Relaxed surfaces of Pd33Se4 (Amm2)

Miller indices refer to the conventional cell with roughly a = 7.8 Å, b = 3.9 Å, c = 38.8 Å. A slab's termination, or an adsorbate's site, needn't be the most stable one. Unless it was free, the lattice is the bulk crystal's, which may come from another functional.

A (013) slab (99 Pd and 12 Se atoms, net moment 21.4 μB), relaxed in r2SCAN+rVV10 with the first 39 atoms held:
111
Lattice="7.8302 0 0 0 20.2986 0 0 0 25.5568" pbc="T T F"
Pd 0 7.099 10.901
Pd 3.915 7.089 10.898
Se 3.915 1.33 11.203
Se 0 1.381 11.219
Pd 1.929 15.077 11.268
Pd 5.901 15.077 11.268
Pd 1.961 8.932 11.457
Pd 5.869 8.932 11.457
Pd 1.961 2.775 11.641
Pd 5.869 2.775 11.641
Pd 3.915 16.849 11.806
Pd 0 16.976 11.844
Pd 0 10.785 12.019
Pd 3.915 10.796 12.022
Pd 3.915 4.62 12.201
Pd 0 4.671 12.216
Se 2.048 18.38 12.27
Se 5.782 18.38 12.27
Pd 1.95 12.624 12.576
Pd 5.88 12.624 12.576
Pd 0 19.694 12.668
Pd 1.968 6.535 12.782
Pd 5.862 6.535 12.782
Pd 3.915 14.425 13.122
Pd 0 14.46 13.133
Pd 0 8.375 13.34
Pd 3.915 8.384 13.342
Pd 3.915 2.178 13.512
Pd 0 2.272 13.541
Pd 1.97 16.389 13.718
Pd 5.86 16.389 13.718
Pd 1.958 10.201 13.893
Pd 5.872 10.201 13.893
Pd 1.969 4.137 14.106
Pd 5.861 4.137 14.106
Pd 0 12.043 14.452
Pd 3.915 12.054 14.455
Pd 3.915 5.95 14.656
Pd 0 5.959 14.659
Se 3.915 4.453 6.613
Se 0 2.718 7.34
Pd 3.915 8.331 7.312
Pd 1.912 16.159 7.652
Pd 5.918 16.159 7.652
Pd 1.977 10.12 7.818
Pd 5.853 10.12 7.818
Pd 1.964 3.994 7.93
Pd 5.866 3.994 7.93
Pd 3.915 17.922 8.041
Pd 0 18.01 8.101
Pd 0 11.916 8.317
Pd 3.915 11.927 8.325
Se 1.978 19.374 8.375
Se 5.853 19.374 8.375
Pd 0 5.818 8.492
Pd 3.915 5.876 8.501
Pd 0 0.605 8.711
Pd 1.952 13.708 8.803
Pd 5.878 13.708 8.803
Pd 1.903 7.656 8.995
Pd 5.927 7.656 8.995
Pd 3.915 15.504 9.341
Pd 0 15.529 9.396
Pd 0 9.491 9.567
Pd 3.915 3.324 9.725
Pd 0 3.362 9.729
Pd 3.915 9.507 9.656
Pd 1.983 17.514 9.984
Pd 5.847 17.514 9.984
Pd 1.95 11.363 10.184
Pd 5.88 11.363 10.184
Pd 1.958 5.274 10.367
Pd 5.872 5.274 10.367
Pd 0 13.189 10.722
Pd 3.915 13.204 10.719
Pd 0 18.133 14.9
Pd 1.966 13.875 14.982
Pd 5.864 13.875 14.982
Se 3.915 0.294 15.134
Se 0 0.246 15.177
Pd 1.959 7.796 15.183
Pd 5.871 7.796 15.183
Pd 1.96 1.681 15.456
Pd 5.87 1.681 15.456
Pd 3.915 15.691 15.63
Pd 0 9.632 15.727
Pd 3.915 9.652 15.724
Pd 0 15.565 15.7
Pd 0 3.623 15.903
Pd 3.915 3.619 15.936
Se 1.93 17.016 16.209
Se 5.901 17.016 16.209
Pd 1.951 11.477 16.369
Pd 5.879 11.477 16.369
Pd 2.003 5.513 16.587
Pd 5.827 5.513 16.587
Pd 0 13.194 16.944
Pd 3.915 13.191 16.915
Pd 0 7.295 17.107
Pd 3.915 7.291 17.077
Pd 3.915 1.323 17.349
Pd 0 1.384 17.366
Pd 2.003 14.908 17.477
Pd 5.827 14.908 17.477
Pd 1.962 9.022 17.607
Pd 5.868 9.022 17.607
Pd 1.975 3.156 17.784
Pd 5.856 3.156 17.784
Pd 0 10.763 18.113
Pd 3.915 10.772 18.106
Pd 0 4.875 18.26
